Relaxed structures from a DFT study of an N vacancy near the interface of Si3N4 on Si(111)

They can include metastable forms and reference structures, such as a clean host or a free molecule. Learned potentials proposed many of the starting structures, and made any amorphous part.

A periodic cell (H25N82Si172, charge +3), relaxed in r2SCAN:
279
Lattice="11.5491 0 0 0 13.3358 0 -0.9832 0.6514 26.3475" pbc="T T T"
Si 7.44 6.488 0.441
Si 1.616 3.372 0.465
Si 11.15 6.674 0.455
Si 3.622 6.914 0.563
Si 11.204 0.29 0.696
Si 5.286 3.6 0.685
Si 1.797 10.165 0.655
Si 5.699 10.205 0.699
Si 3.477 0.171 0.75
Si 9.366 3.355 0.947
Si 9.329 10.227 0.918
Si 7.48 0.163 1.135
Si 1.656 5.677 1.165
Si 11.329 8.991 1.256
Si 7.488 8.845 1.378
Si 3.501 2.376 1.546
Si 5.462 5.759 1.528
Si 3.708 9.094 1.456
Si 1.568 12.387 1.487
Si 5.458 12.4 1.547
Si 7.281 2.468 1.584
Si 9.343 5.643 1.574
Si 11.348 2.394 1.693
Si 9.431 12.411 1.793
Si 1.674 5.69 3.645
Si 11.328 9.012 3.706
Si 7.451 8.982 3.775
Si 3.641 9.053 3.808
Si 3.558 2.39 3.89
Si 7.393 2.424 3.922
Si 9.354 5.709 3.909
Si 5.516 5.751 3.881
Si 1.624 12.395 3.854
Si 5.478 12.411 3.882
Si 11.304 2.379 4
Si 9.424 12.392 4.071
Si 1.701 7.906 4.529
Si 3.573 4.626 4.622
Si 11.327 4.633 4.636
Si 9.406 7.952 4.609
Si 7.425 11.249 4.596
Si 3.572 11.275 4.613
Si 1.678 1.262 4.732
Si 5.494 1.295 4.7
Si 9.336 1.309 4.741
Si 7.427 4.63 4.705
Si 5.536 7.961 4.675
Si 11.335 11.209 4.683
Si 1.694 7.913 6.919
Si 5.51 1.3 7.047
Si -0.259 4.619 6.998
Si 3.584 4.609 7.006
Si 7.442 4.627 7.044
Si 9.375 7.948 6.97
Si 5.517 7.963 7.022
Si -0.237 11.277 7.018
Si 3.587 11.28 6.952
Si 7.408 11.284 6.966
Si 1.674 1.281 7.073
Si 9.336 1.292 7.085
Si 1.694 10.148 7.719
Si 9.355 10.184 7.715
Si 1.652 3.525 7.839
Si -0.232 6.84 7.752
Si 3.61 6.821 7.801
Si 7.444 6.852 7.795
Si 5.502 10.194 7.802
Si -0.259 13.524 7.838
Si 3.613 13.481 7.792
Si 5.534 3.529 7.856
Si 9.365 3.512 7.856
Si 7.41 13.499 7.862
Si 1.686 10.188 10.039
Si 9.343 10.194 10.037
Si -0.239 6.835 10.096
Si 7.413 6.844 10.141
Si 3.623 13.474 10.121
Si 1.628 3.538 10.209
Si 5.56 3.533 10.237
Si 9.341 3.494 10.226
Si 3.625 6.798 10.167
Si 5.49 10.199 10.161
Si -0.261 13.568 10.205
Si 7.393 13.496 10.251
Si -0.25 9.096 10.727
Si 3.602 2.381 10.808
Si 9.363 5.755 10.877
Si 3.563 9.039 10.854
Si 7.449 9.08 10.854
Si 1.692 12.406 10.875
Si 9.376 12.387 10.893
Si 1.681 5.777 11.004
Si 7.448 2.369 11.146
Si -0.284 2.461 11.122
Si 5.555 5.747 11.124
Si 5.473 12.376 11.108
Si -0.288 9.112 13.012
Si 3.574 2.386 13.092
Si 9.356 5.824 13.193
Si 3.471 9.072 13.168
Si 7.394 9.104 13.171
Si 9.369 12.364 13.213
Si 1.662 12.462 13.206
Si 1.762 5.843 13.385
Si 5.392 12.344 13.536
Si 7.461 2.336 13.603
Si -0.313 2.593 13.554
Si 5.597 5.768 13.571
Si 9.371 8.069 13.893
Si -0.203 11.285 13.918
Si 1.655 1.377 14.016
Si 5.438 8.139 14.042
Si 7.447 11.275 14.037
Si 3.642 4.515 14.067
Si 1.528 8.102 14.098
Si -0.244 5.069 14.23
Si 3.388 11.156 14.191
Si 9.535 1.086 14.316
Si 5.309 1.264 14.268
Si 7.658 4.679 14.352
H 7.623 11.094 15.509
N 9.687 8.229 15.607
N 1.931 1.459 15.724
H 7.221 2.13 15.732
N 3.496 3.913 15.66
N 5.405 8.789 15.651
N 0.135 11.261 15.658
N -0.522 5.88 15.848
N 1.038 8.466 15.816
N 2.996 10.505 15.835
N 9.818 13.616 15.89
N 4.761 1.29 15.986
N 8.145 4.786 16.039
H 9.364 9.114 15.99
H 6.184 8.485 16.234
Si 3.309 2.278 16.278
Si -0.414 7.633 16.336
Si 1.325 10.145 16.349
H 1.517 0.786 16.372
N 7.216 2.215 16.749
H -0.245 3.168 16.746
Si 9.76 4.998 16.681
Si 4.291 9.623 16.659
Si -0.608 12.425 16.7
N 10.336 3.388 16.948
Si 7.135 3.912 17.237
Si 4.029 4.412 17.244
Si 8.714 13.375 17.209
Si 5.921 1.196 17.262
N 6.988 13.023 17.322
N 5.647 4.566 17.448
H 3.224 7.662 17.51
H 8.199 7.87 17.547
H 2.016 5.464 17.627
H 3.509 12.483 17.577
N 5.175 10.622 17.748
N 9.628 11.919 17.678
N 3.643 8.543 17.802
N 0.609 13.072 17.799
N 3.237 2.899 17.856
N 2.953 5.559 18.007
N 10.847 8.171 18.063
N 1.002 10.428 18.053
Si 6.553 11.537 18.125
H 0.327 0.61 18.239
N 9.59 5.806 18.193
Si 9.661 2.709 18.357
Si 9.285 7.433 18.418
N 9.317 1.033 18.479
N 3.209 12.248 18.519
N 8.166 3.587 18.641
N 7.796 10.392 18.571
Si 1.559 11.963 18.749
N 5.17 1.514 18.887
H 10.114 5.39 18.957
Si 0.097 9.35 19.061
Si 9.224 11.199 19.14
Si 4.39 11.208 19.223
H 0.205 3.286 19.328
Si 4.423 8.404 19.308
Si 3.772 2.586 19.405
N 6.112 8.12 19.376
H 7.365 0.986 19.498
N -0.638 2.78 19.566
N 5.798 12.147 19.609
Si 3.064 5.593 19.721
Si 7.332 9.242 19.693
Si 5.994 13.801 19.922
Si 8.827 0.602 20.021
H 2.027 1.176 20.011
N 8.47 7.78 20.001
N 10.341 10.175 20.014
N 3.699 7.136 20.139
N 4.041 4.17 20.247
Si 7.784 4.189 20.16
N 6.59 5.417 20.262
N 4.114 9.838 20.295
N 8.555 12.309 20.346
N 1.181 9.006 20.384
N 2.552 1.917 20.47
N 1.518 6.105 20.53
Si 6.814 7.011 20.47
N 1.647 11.953 20.493
Si 2.195 7.68 20.837
H 9.067 7.885 20.831
N 9.277 4.502 20.927
Si 10.332 3.109 21.139
N 9.061 1.761 21.213
N 6.749 3.245 21.192
Si 5.482 4.421 21.199
N 7.203 9.904 21.236
Si 1.389 10.49 21.412
N 6.241 0.761 21.559
Si 7.736 11.488 21.746
Si 2.957 12.421 21.742
N 0.401 3.889 21.795
Si 10.221 10.099 21.797
Si 0.689 5.555 21.913
Si 7.473 1.947 21.983
N 6.534 7.334 22.15
Si 3.78 9.596 22.075
Si 2.09 1.975 22.169
N 2.75 8.213 22.385
N 2.746 10.864 22.444
Si 9.423 5.042 22.501
N -0.829 6.179 22.531
N 0.151 10.456 22.529
Si 5.285 13.024 22.486
Si 6.618 8.946 22.577
N 9.127 11.162 22.621
N 2.498 13.696 22.703
N 9.621 8.688 22.762
N 5.189 4.971 22.858
N 6.503 11.914 22.945
H 2.613 5.463 23.135
N 5.098 9.526 23.092
N 0.603 1.866 23.161
N 3.305 2.713 23.252
N 9.95 3.515 23.275
N 8.061 5.488 23.314
N 1.694 5.871 23.304
Si 6.457 6.088 23.386
Si 0.124 3.485 23.471
Si 10.5 7.463 23.648
N 7.748 1.862 23.654
Si 1.986 7.526 23.785
Si 8.928 9.912 23.811
Si 3.289 1.092 24.026
Si 4.388 3.847 23.995
N 4.915 13.852 23.987
N 0.439 8.203 24.128
N 7.304 9.55 24.093
Si 5.958 10.669 24.062
Si 0.215 9.942 24.182
Si 6.3 1.454 24.545
Si 9.103 2.617 24.523
Si 0.561 1.659 24.869
N 5.561 2.928 24.869
N 10.198 10.165 24.919
Si 8.365 5.688 24.993
H 3.908 8.025 24.97
H 2.075 11.147 24.985
N 0.605 3.45 25.143
N 6.739 6.431 25.146
N 9.69 6.864 25.122
H 6.258 3.583 25.223
N 2.983 7.657 25.176
H 4.921 12.26 25.196
N 10.322 1.424 25.308
H 3.441 5.613 25.302
N 1.161 10.821 25.274
H 10.158 11.101 25.305
N 2.138 0.964 25.361
N 3.895 4.71 25.38
N 5.07 11.263 25.367
N 8.582 4.005 25.542
H 7.635 13.268 25.59
N 7.028 0.701 25.844
H 8.158 11.275 25.83

A periodic cell (H25N82Si172, charge -1), relaxed in r2SCAN:
279
Lattice="11.5491 0 0 0 13.3358 0 -0.9832 0.6514 26.3475" pbc="T T T"
Si 7.511 6.488 0.444
Si 1.657 3.369 0.484
Si 11.232 6.698 0.466
Si 3.713 7 0.563
Si 1.824 10.211 0.614
Si 11.235 0.292 0.696
Si 5.342 3.638 0.747
Si 5.756 10.215 0.725
Si 3.543 0.184 0.76
Si 9.451 3.363 0.887
Si 9.361 10.234 0.908
Si 1.738 5.7 1.143
Si 7.57 0.228 1.18
Si 11.37 9.017 1.228
Si 7.53 8.84 1.386
Si 5.513 5.8 1.541
Si 3.722 9.151 1.465
Si 1.611 12.409 1.474
Si 5.535 12.428 1.524
Si 3.546 2.385 1.558
Si 7.34 2.528 1.6
Si 9.412 5.644 1.551
Si 11.381 2.389 1.694
Si 9.479 12.403 1.815
Si 1.73 5.703 3.637
Si 11.368 9.027 3.693
Si 7.49 8.984 3.784
Si 3.669 9.083 3.817
Si 1.661 12.407 3.847
Si 3.596 2.4 3.898
Si 7.446 2.451 3.935
Si 9.404 5.704 3.895
Si 5.561 5.775 3.896
Si 5.531 12.428 3.864
Si 11.339 2.382 4.002
Si 9.465 12.391 4.09
Si 1.729 7.915 4.522
Si 3.611 4.632 4.621
Si 11.369 4.632 4.623
Si 9.443 7.947 4.59
Si 3.609 11.299 4.601
Si 7.454 11.254 4.591
Si 1.706 1.267 4.728
Si 5.531 1.308 4.683
Si 9.368 1.312 4.744
Si 7.465 4.649 4.714
Si 5.557 7.978 4.68
Si 11.372 11.213 4.683
Si 1.715 7.913 6.918
Si 3.612 11.291 6.943
Si 5.534 1.303 7.034
Si -0.232 4.609 6.992
Si 3.608 4.607 7.008
Si 9.403 7.939 6.956
Si 5.535 7.967 7.029
Si -0.211 11.274 7.018
Si 7.428 11.283 6.961
Si 1.696 1.278 7.072
Si 9.357 1.29 7.088
Si 7.467 4.63 7.053
Si -0.218 6.824 7.737
Si 1.712 10.149 7.707
Si 9.367 10.175 7.685
Si 1.67 3.514 7.838
Si 3.622 6.812 7.796
Si 7.458 6.852 7.787
Si 5.512 10.197 7.795
Si -0.245 13.52 7.83
Si 3.63 13.484 7.785
Si 7.416 13.497 7.848
Si 5.549 3.522 7.851
Si 9.379 3.505 7.856
Si 1.693 10.179 10.027
Si 9.348 10.176 10.004
Si -0.233 6.807 10.082
Si 7.425 6.832 10.135
Si 3.631 13.47 10.118
Si 1.638 3.513 10.215
Si 5.566 3.517 10.24
Si 9.342 3.476 10.233
Si 3.63 6.778 10.166
Si 5.494 10.193 10.155
Si 7.387 13.489 10.238
Si -0.257 13.554 10.198
Si -0.258 9.068 10.673
Si 3.606 2.363 10.824
Si 3.557 9.018 10.82
Si 7.444 9.069 10.826
Si 9.36 12.37 10.839
Si 9.357 5.732 10.873
Si 1.69 12.399 10.861
Si 1.675 5.747 10.996
Si -0.293 2.44 11.121
Si 5.56 5.729 11.113
Si 5.464 12.365 11.11
Si 7.433 2.349 11.158
Si -0.309 9.068 12.951
Si 3.574 2.36 13.119
Si 3.446 9.027 13.126
Si 7.382 9.082 13.142
Si 9.348 5.785 13.195
Si 9.333 12.348 13.151
Si 1.638 12.463 13.196
Si 1.742 5.781 13.382
Si 7.418 2.298 13.639
Si -0.35 2.549 13.565
Si 5.608 5.741 13.568
Si 5.364 12.311 13.551
Si -0.253 11.249 13.805
Si 9.342 8.031 13.852
Si 1.631 1.382 14.029
Si 1.485 8.035 14.028
Si 5.415 8.105 13.989
Si 7.422 11.248 14.005
Si 3.641 4.5 14.062
Si 3.336 11.108 14.14
Si -0.277 5.002 14.228
Si 9.448 1.051 14.277
Si 5.26 1.206 14.344
Si 7.648 4.626 14.37
H 7.634 11.071 15.471
N 0.028 11.181 15.537
N 9.65 8.176 15.567
N 5.369 8.772 15.586
N 1.91 1.514 15.731
N 3.539 3.927 15.667
N 0.983 8.385 15.736
H 6.984 2.124 15.817
N 2.916 10.43 15.758
N 9.695 13.558 15.83
N -0.559 5.806 15.855
H 9.35 9.068 15.951
N 4.718 1.242 16.063
N 8.153 4.693 16.059
H 6.158 8.508 16.174
Si 1.227 10.074 16.24
Si 3.307 2.295 16.3
Si -0.457 7.566 16.306
H 1.47 0.833 16.373
Si 4.234 9.586 16.593
Si 10.839 12.358 16.578
Si 9.751 4.928 16.733
N 7.093 2.197 16.827
H -0.23 3.099 16.846
N 10.381 3.363 17.121
Si 8.655 13.349 17.206
Si 7.106 3.883 17.284
Si 4.033 4.445 17.266
N 6.933 12.993 17.337
Si 5.849 1.131 17.416
N 5.653 4.629 17.489
H 3.188 7.608 17.471
H 8.167 7.832 17.527
H 3.304 12.396 17.546
N 0.555 13.073 17.525
N 5.105 10.614 17.647
N 9.579 11.883 17.648
H 1.994 5.421 17.655
N 3.633 8.483 17.74
N 3.243 2.955 17.858
N 0.852 10.356 17.889
N 2.926 5.584 18.026
N 10.816 8.09 18.021
H 0.171 0.497 18.089
Si 6.465 11.531 18.136
N 9.53 5.766 18.22
Si 9.25 7.405 18.406
N 9.265 0.991 18.478
Si 9.65 2.644 18.476
N 7.724 10.384 18.538
N 3.001 12.1 18.47
Si 1.307 11.916 18.612
N 8.141 3.551 18.69
N 5.001 1.42 19.007
H 10.065 5.372 18.988
Si 0.048 9.319 19
Si 4.256 11.135 19.107
Si 9.178 11.169 19.128
N 6.097 8.1 19.349
Si 4.406 8.365 19.254
Si 3.701 2.609 19.429
H 7.112 0.959 19.58
N 5.632 12.071 19.562
H 0.104 3.232 19.684
Si 7.294 9.25 19.677
N -0.719 2.656 19.809
Si 3.034 5.627 19.751
Si 8.463 0.569 19.918
N 8.434 7.763 19.992
N 10.221 10.024 19.952
H 2.096 1.119 20.192
Si 7.7 4.165 20.185
N 3.683 7.154 20.153
N 4.085 9.786 20.189
N 0.856 11.976 20.187
N 3.99 4.213 20.279
N 6.553 5.421 20.294
N 1.16 9.052 20.3
N 8.494 12.258 20.333
Si 5.111 13.543 20.251
N 2.464 2.031 20.47
Si 6.795 7.015 20.458
N 1.532 6.146 20.611
Si 2.174 7.779 20.827
H 9.039 7.886 20.813
N 9.204 4.432 20.968
N 8.819 1.617 21.216
N 6.631 3.236 21.199
Si 5.421 4.45 21.232
N 7.145 9.922 21.218
Si 1.295 10.769 21.209
Si 9.957 2.863 21.253
N 6.097 0.698 21.637
Si 10.294 9.998 21.726
Si 7.791 11.47 21.754
Si 3.494 12.696 21.799
Si 3.76 9.766 21.941
Si 7.275 1.885 21.957
N 2.788 11.142 22.006
N 1.059 3.855 22.092
Si 1.002 5.522 22.098
N 6.519 7.354 22.143
Si 2.106 2.229 22.2
N 2.749 8.421 22.351
Si 9.527 5.027 22.482
Si 6.537 8.975 22.528
N 0.217 10.422 22.476
N 9.179 11.006 22.555
N 2.724 0.571 22.65
N -0.616 6.003 22.667
N 9.722 8.551 22.714
N 5.235 5.037 22.902
Si 5.455 13.027 22.853
N 5.069 9.694 23.022
N 10.053 3.382 23.096
N 6.756 11.956 23.134
N 0.644 1.759 23.22
H 2.942 5.745 23.191
N 8.187 5.553 23.298
N 3.397 2.828 23.379
N 1.995 6.058 23.406
Si 6.546 6.115 23.378
Si 0.236 3.396 23.49
N 7.725 1.931 23.623
Si 10.639 7.401 23.665
Si 8.954 9.763 23.73
Si 2.132 7.718 23.8
N 7.309 9.449 24.046
Si 3.386 1.208 24.06
Si 4.447 3.964 24.086
Si 0.225 9.96 24.128
Si 6.051 10.671 24.08
N 0.521 8.228 24.154
N 5.032 0.649 24.274
Si 9.146 2.56 24.468
Si 6.378 1.65 24.677
Si 0.598 1.602 24.898
N 10.191 10.091 24.871
H 1.93 11.422 24.893
N 5.696 3.152 24.977
Si 8.471 5.709 24.985
H 4.013 8.32 25.038
N 9.787 6.873 25.141
N 0.595 3.415 25.184
H 6.417 3.829 25.213
N 6.834 6.418 25.15
N 3.095 7.921 25.203
N 1.132 10.892 25.222
H 10.089 11.043 25.207
N 10.334 1.379 25.295
H 5.031 12.26 25.256
N 2.196 0.964 25.382
H 3.176 5.487 25.412
N 5.176 11.256 25.406
N 8.718 4.007 25.47
N 3.913 4.798 25.469
H 7.73 13.44 25.592
H 8.175 11.282 25.825
N 7.255 0.939 25.924

A periodic cell (H25N82Si172, net moment 1 μB), relaxed in r2SCAN:
279
Lattice="11.5491 0 0 0 13.3358 0 -0.9832 0.6514 26.3475" pbc="T T T"
Si 1.64 3.396 0.469
Si 7.473 6.507 0.459
Si 11.184 6.699 0.469
Si 3.659 6.952 0.545
Si 1.831 10.196 0.628
Si 11.267 0.309 0.712
Si 5.308 3.627 0.724
Si 5.741 10.218 0.729
Si 3.541 0.202 0.796
Si 9.356 10.244 0.913
Si 9.392 3.39 0.978
Si 7.578 0.24 1.19
Si 1.69 5.703 1.167
Si 11.36 9.019 1.226
Si 7.521 8.855 1.4
Si 5.481 5.79 1.536
Si 3.726 9.12 1.451
Si 1.62 12.404 1.491
Si 5.54 12.436 1.531
Si 3.516 2.405 1.58
Si 7.297 2.526 1.64
Si 9.373 5.671 1.595
Si 11.366 2.412 1.705
Si 9.493 12.413 1.816
Si 1.699 5.703 3.653
Si 11.352 9.028 3.696
Si 7.478 8.991 3.795
Si 3.66 9.069 3.808
Si 3.577 2.407 3.917
Si 9.378 5.723 3.928
Si 5.536 5.77 3.894
Si 1.656 12.404 3.859
Si 5.523 12.431 3.872
Si 7.414 2.45 3.965
Si 11.329 2.389 4.013
Si 9.458 12.395 4.091
Si 1.715 7.919 4.528
Si 3.589 4.639 4.637
Si 11.345 4.638 4.645
Si 9.431 7.962 4.616
Si 3.606 11.291 4.602
Si 7.448 11.26 4.602
Si 1.693 1.267 4.742
Si 5.509 1.307 4.709
Si 7.441 4.653 4.73
Si 5.548 7.976 4.682
Si 11.365 11.214 4.691
Si 9.356 1.316 4.75
Si 1.701 7.916 6.922
Si 3.604 11.287 6.946
Si -0.248 4.611 7.009
Si 3.593 4.61 7.02
Si 9.388 7.947 6.976
Si 5.522 7.968 7.031
Si -0.221 11.277 7.024
Si 7.419 11.288 6.971
Si 1.684 1.278 7.083
Si 5.516 1.302 7.054
Si 9.345 1.292 7.094
Si 7.448 4.633 7.066
Si 1.705 10.151 7.715
Si 9.36 10.183 7.703
Si -0.228 6.83 7.751
Si 3.61 6.819 7.803
Si 7.445 6.857 7.8
Si 5.507 10.198 7.803
Si -0.255 13.521 7.841
Si 3.619 13.48 7.799
Si 1.659 3.516 7.851
Si 5.535 3.525 7.867
Si 9.364 3.507 7.869
Si 7.408 13.501 7.863
Si 1.685 10.182 10.034
Si 9.339 10.183 10.019
Si -0.245 6.811 10.093
Si 7.406 6.835 10.144
Si 3.622 13.467 10.128
Si 1.628 3.514 10.225
Si 9.329 3.476 10.244
Si 3.615 6.784 10.167
Si 5.485 10.195 10.163
Si -0.266 13.557 10.206
Si 5.554 3.518 10.252
Si 7.379 13.492 10.251
Si -0.261 9.074 10.689
Si 3.599 2.363 10.841
Si 3.553 9.023 10.837
Si 7.441 9.073 10.839
Si 9.346 5.737 10.878
Si 1.685 12.4 10.874
Si 9.356 12.376 10.862
Si 1.67 5.751 11.005
Si -0.297 2.442 11.132
Si 5.54 5.734 11.122
Si 5.461 12.367 11.123
Si 7.426 2.353 11.178
Si -0.317 9.073 12.966
Si 3.569 2.348 13.135
Si 3.438 9.037 13.143
Si 9.318 5.792 13.195
Si 7.375 9.087 13.152
Si 9.328 12.353 13.172
Si 1.636 12.458 13.204
Si 1.733 5.791 13.385
Si -0.353 2.559 13.568
Si 5.567 5.749 13.568
Si 5.361 12.311 13.56
Si 7.41 2.3 13.655
Si -0.249 11.255 13.831
Si 9.341 8.04 13.872
Si 1.63 1.375 14.046
Si 5.412 8.12 14.011
Si 7.423 11.251 14.026
Si 3.622 4.484 14.09
Si 1.487 8.048 14.053
Si -0.287 5.026 14.223
Si 3.344 11.116 14.167
Si 9.461 1.059 14.305
Si 5.263 1.202 14.375
Si 7.607 4.652 14.369
H 7.63 11.079 15.494
N 9.651 8.203 15.582
N 5.391 8.803 15.599
N 0.048 11.191 15.557
N 1.912 1.482 15.744
N 3.513 3.896 15.688
H 6.948 2.177 15.823
N -0.576 5.843 15.829
N 0.991 8.402 15.753
N 2.936 10.443 15.785
N 9.709 13.545 15.839
H 9.332 9.087 15.971
N 4.724 1.226 16.093
N 8.069 4.788 16.054
H 6.19 8.544 16.175
Si 3.301 2.262 16.329
Si -0.456 7.593 16.323
Si 1.246 10.087 16.268
H 1.466 0.801 16.386
Si 4.259 9.603 16.623
Si 10.864 12.365 16.604
H -0.32 3.156 16.718
Si 9.695 4.98 16.669
N 7.069 2.255 16.832
N 10.249 3.358 16.879
Si 8.678 13.337 17.229
Si 7.062 3.942 17.295
Si 3.995 4.428 17.283
Si 5.875 1.15 17.444
N 6.953 13.017 17.372
N 5.602 4.663 17.512
H 3.207 7.615 17.473
H 8.178 7.858 17.554
H 3.349 12.401 17.594
N 0.58 13.081 17.554
H 1.948 5.413 17.678
N 5.132 10.623 17.683
N 9.607 11.89 17.672
N 3.664 8.48 17.753
N 3.232 2.916 17.893
N 0.873 10.373 17.915
N 2.889 5.557 18.03
N 10.826 8.115 18.039
H 0.193 0.516 18.1
N 9.55 5.785 18.181
Si 6.49 11.547 18.172
Si 9.607 2.696 18.321
N 9.302 1.029 18.44
Si 9.265 7.417 18.423
N 3.034 12.103 18.514
N 7.753 10.412 18.578
Si 1.338 11.927 18.644
N 8.134 3.603 18.663
H 10.087 5.36 18.932
Si 0.06 9.339 19.027
N 5.051 1.43 19.051
H 0.211 3.282 19.225
Si 4.286 11.128 19.154
Si 9.203 11.204 19.166
Si 4.435 8.344 19.27
N 6.13 8.113 19.373
Si 3.728 2.592 19.46
N -0.665 2.853 19.485
N 5.665 12.072 19.605
H 7.26 1.087 19.692
Si 3.026 5.607 19.748
Si 7.327 9.266 19.71
Si 8.632 0.669 19.966
N 8.463 7.773 20.014
N 10.245 10.057 19.986
N 3.691 7.126 20.149
H 2.057 1.117 20.163
Si 7.768 4.178 20.2
N 4.111 9.757 20.216
N 0.899 11.991 20.225
N 4.008 4.192 20.289
N 6.587 5.423 20.298
N 1.186 9.063 20.313
Si 5.207 13.561 20.302
N 8.55 12.331 20.351
N 2.487 1.976 20.52
N 1.492 6.158 20.532
Si 6.824 7.018 20.474
Si 2.178 7.762 20.808
H 9.076 7.885 20.829
N 9.269 4.514 20.955
Si 10.334 3.116 21.064
N 9.084 1.799 21.187
N 6.714 3.25 21.228
Si 5.465 4.44 21.224
N 7.203 9.955 21.249
Si 1.333 10.77 21.234
N 6.247 0.708 21.667
N 0.383 3.907 21.785
Si 10.306 10.055 21.763
Si 7.829 11.527 21.775
Si 0.711 5.568 21.919
Si 3.597 12.636 21.854
Si 7.473 1.929 21.953
Si 3.78 9.693 21.973
N 2.844 11.098 22.031
Si 2.206 1.968 22.236
N 6.529 7.374 22.151
N 2.749 8.335 22.365
Si 9.461 5.026 22.531
N 0.253 10.425 22.499
N -0.787 6.162 22.582
Si 6.593 8.992 22.552
N 9.222 11.107 22.593
N 9.687 8.653 22.751
N 2.747 13.76 22.774
N 5.2 5.046 22.879
Si 5.552 13.06 22.879
H 2.714 5.566 23.014
N 5.098 9.67 23.04
N 0.714 1.875 23.194
N 6.793 11.953 23.183
N 3.41 2.778 23.322
N 8.095 5.521 23.329
N 1.787 5.916 23.259
N 9.993 3.547 23.352
Si 6.495 6.135 23.386
Si 0.152 3.477 23.455
N 7.798 1.933 23.646
Si 10.55 7.459 23.67
Si 2.039 7.579 23.754
Si 8.966 9.867 23.772
Si 4.438 3.951 24.044
Si 3.439 1.181 24.13
N 7.334 9.483 24.081
Si 0.254 9.947 24.145
Si 6.048 10.671 24.1
N 0.483 8.203 24.159
N 5.086 0.666 24.295
Si 9.146 2.641 24.556
Si 6.431 1.687 24.67
Si 0.651 1.702 24.901
N 5.7 3.169 24.941
N 10.228 10.149 24.903
H 2.04 11.295 24.939
Si 8.399 5.714 25.006
H 3.989 7.933 24.966
N 0.662 3.489 25.146
N 9.722 6.884 25.147
H 6.392 3.866 25.206
N 6.769 6.45 25.166
N 3.017 7.714 25.163
N 1.183 10.852 25.245
H 10.172 11.105 25.238
N 10.402 1.448 25.335
H 5.052 12.274 25.279
N 2.222 1.021 25.415
N 3.86 4.742 25.436
H 3.165 5.474 25.378
N 5.154 11.263 25.411
N 8.609 4.042 25.579
H 7.781 13.51 25.613
H 8.171 11.294 25.831
N 7.288 0.998 25.948
